Relaxed structures: P-62m CaP(10-10) on Pnma CaZrO3(001)

1 cell of CaP(10-10) on 1 of CaZrO3(001), with [0001] along [100]; the film is strained by +4.9% and +1.1% in the plane and −1.9% along its normal. The learned potential PET-MAD placed the film on the substrate, for up to three pairs of terminations. DFT then relaxed up to 6 Å on each side of the interface, with the rest of the substrate held and the rest of the film rigid, and the same atoms of each slab alone.

The interface (38 Ca, 42 O, 24 P and 14 Zr atoms), relaxed in r2SCAN+rVV10:
118
Lattice="5.7655 0 0 0 7.9986 0 0 0 57.6" pbc="T T F"
O 2.029 0.068 6.836
O 2.03 3.935 6.838
O 5.543 6.001 7.027
Ca 3.173 6.002 7.345
Ca 3.115 2.001 7.558
O 5.495 2.001 7.625
Zr 0.277 4.067 7.664
Zr 0.278 7.933 7.663
O 4.092 4.366 8.766
O 4.093 7.634 8.767
O 1.03 4.343 9.469
O 1.03 7.654 9.468
O 2.599 2 9.791
Zr 2.924 0.001 10.398
Zr 2.924 3.998 10.398
Ca 5.446 5.999 10.381
Ca 0.325 2 10.556
O 3.122 5.999 11.011
O 4.588 0.486 11.553
O 4.587 3.514 11.553
O 1.732 0.454 12.117
O 1.732 3.545 12.117
O 0.239 5.999 12.617
Ca 3.185 2 13.139
Zr 0 0 13.214
Zr 0 3.999 13.214
Ca 2.581 5.999 13.289
O 5.527 2 13.811
O 4.034 4.454 14.31
O 4.034 7.544 14.31
O 1.151 4.454 14.904
O 1.151 7.544 14.904
O 2.644 2 15.403
Ca 5.464 5.999 15.925
Zr 2.883 0 16
Zr 2.883 3.999 16
Ca 0.302 2 16.075
O 3.122 5.999 16.597
O 4.615 0.454 17.096
O 4.615 3.545 17.096
O 1.732 0.454 17.689
O 1.732 3.545 17.689
O 0.239 5.999 18.189
Ca 3.185 2 18.711
Zr 0 0 18.786
Zr 0 3.999 18.786
Ca 2.581 5.999 18.861
O 5.527 2 19.383
O 4.034 4.454 19.882
O 4.034 7.544 19.882
O 1.153 4.484 20.449
O 1.21 7.531 20.444
O 2.635 2.004 21.02
Zr 2.932 0.012 21.56
Ca 0.278 2.061 21.602
Zr 2.829 4.057 21.603
Ca 5.507 6.07 21.558
O 3.155 5.998 22.195
O 4.836 0.306 22.492
O 4.466 3.367 22.805
O 1.471 3.689 23.128
O 1.826 0.3 23.306
O 5.451 5.99 23.991
Zr 0.026 0.035 24.319
Ca 2.728 2.136 24.36
Zr 5.506 3.938 24.413
Ca 3.09 6.389 24.633
O 4.087 0.481 25.163
O 0.519 2.126 25.185
O 3.793 3.857 25.483
P 1.089 6.773 26.835
Ca 5.043 1.29 27.087
Ca 2.469 4.159 27.338
P 3.255 6.786 27.509
P 0.547 2.877 29.248
Ca 5.184 5.702 29.238
P 4.057 2.857 29.331
Ca 2.246 0.46 29.405
Ca 2.29 4.167 31.295
P 1.122 6.853 31.45
P 3.445 6.878 31.51
Ca 5.16 1.439 31.637
Ca 5.158 5.455 33.467
P 1.118 2.878 33.623
P 3.43 2.873 33.623
Ca 2.274 0.16 33.782
Ca 5.157 1.715 35.782
Ca 2.275 4.431 35.78
P 0.517 6.894 35.781
P 4.029 6.889 35.781
Ca 2.273 0.16 37.78
P 1.118 2.879 37.94
P 3.43 2.874 37.939
Ca 5.156 5.454 38.097
Ca 5.158 1.455 39.946
P 1.118 6.878 40.103
P 3.43 6.872 40.102
Ca 2.274 4.159 40.261
Ca 2.275 0.432 42.259
P 0.517 2.895 42.26
P 4.029 2.89 42.26
Ca 5.157 5.714 42.261
Ca 2.273 4.159 44.259
P 1.118 6.878 44.419
P 3.43 6.873 44.419
Ca 5.156 1.454 44.576
Ca 5.158 5.455 46.425
P 1.118 2.878 46.582
P 3.43 2.873 46.581
Ca 2.274 0.18 46.715
Ca 2.274 4.494 48.648
Ca 5.158 1.755 48.736
P 0.528 6.928 48.822
P 4.019 6.925 48.822
Ca 2.272 0.407 50.598
P 1.164 2.938 50.782
P 3.38 2.935 50.781
Ca 5.157 5.051 50.799

The strained slab of P-62m CaP(10-10) alone (24 Ca and 24 P atoms), relaxed in r2SCAN+rVV10:
48
Lattice="5.7655 0 0 0 7.9986 0 0 0 38.4" pbc="T T F"
Ca 5.151 1.047 7.388
P 1.141 6.928 7.405
P 3.396 6.928 7.406
Ca 2.268 4.437 7.621
P 0.518 2.906 9.377
P 4.019 2.906 9.377
Ca 2.268 0.426 9.541
Ca 5.151 5.783 9.461
Ca 2.268 4.163 11.475
P 1.109 6.873 11.675
P 3.427 6.872 11.676
Ca 5.151 1.458 11.766
Ca 5.152 5.456 13.637
P 1.111 2.879 13.793
P 3.423 2.874 13.793
Ca 2.267 0.161 13.952
Ca 5.15 1.716 15.952
Ca 2.268 4.433 15.95
P 0.51 6.895 15.951
P 4.023 6.89 15.951
Ca 2.266 0.161 17.95
P 1.112 2.88 18.11
P 3.423 2.875 18.11
Ca 5.149 5.455 18.267
Ca 5.152 1.457 20.116
P 1.111 6.879 20.273
P 3.423 6.873 20.272
Ca 2.267 4.16 20.431
Ca 2.268 0.433 22.429
P 0.51 2.896 22.43
P 4.023 2.891 22.43
Ca 5.15 5.716 22.431
Ca 2.266 4.16 24.43
P 1.112 6.879 24.589
P 3.423 6.874 24.589
Ca 5.149 1.456 24.746
Ca 5.152 5.456 26.595
P 1.111 2.879 26.752
P 3.423 2.874 26.751
Ca 2.267 0.181 26.885
Ca 2.267 4.495 28.818
Ca 5.151 1.757 28.906
P 0.521 6.929 28.993
P 4.013 6.926 28.992
Ca 2.265 0.408 30.768
P 1.158 2.939 30.952
P 3.373 2.936 30.951
Ca 5.151 5.052 30.969
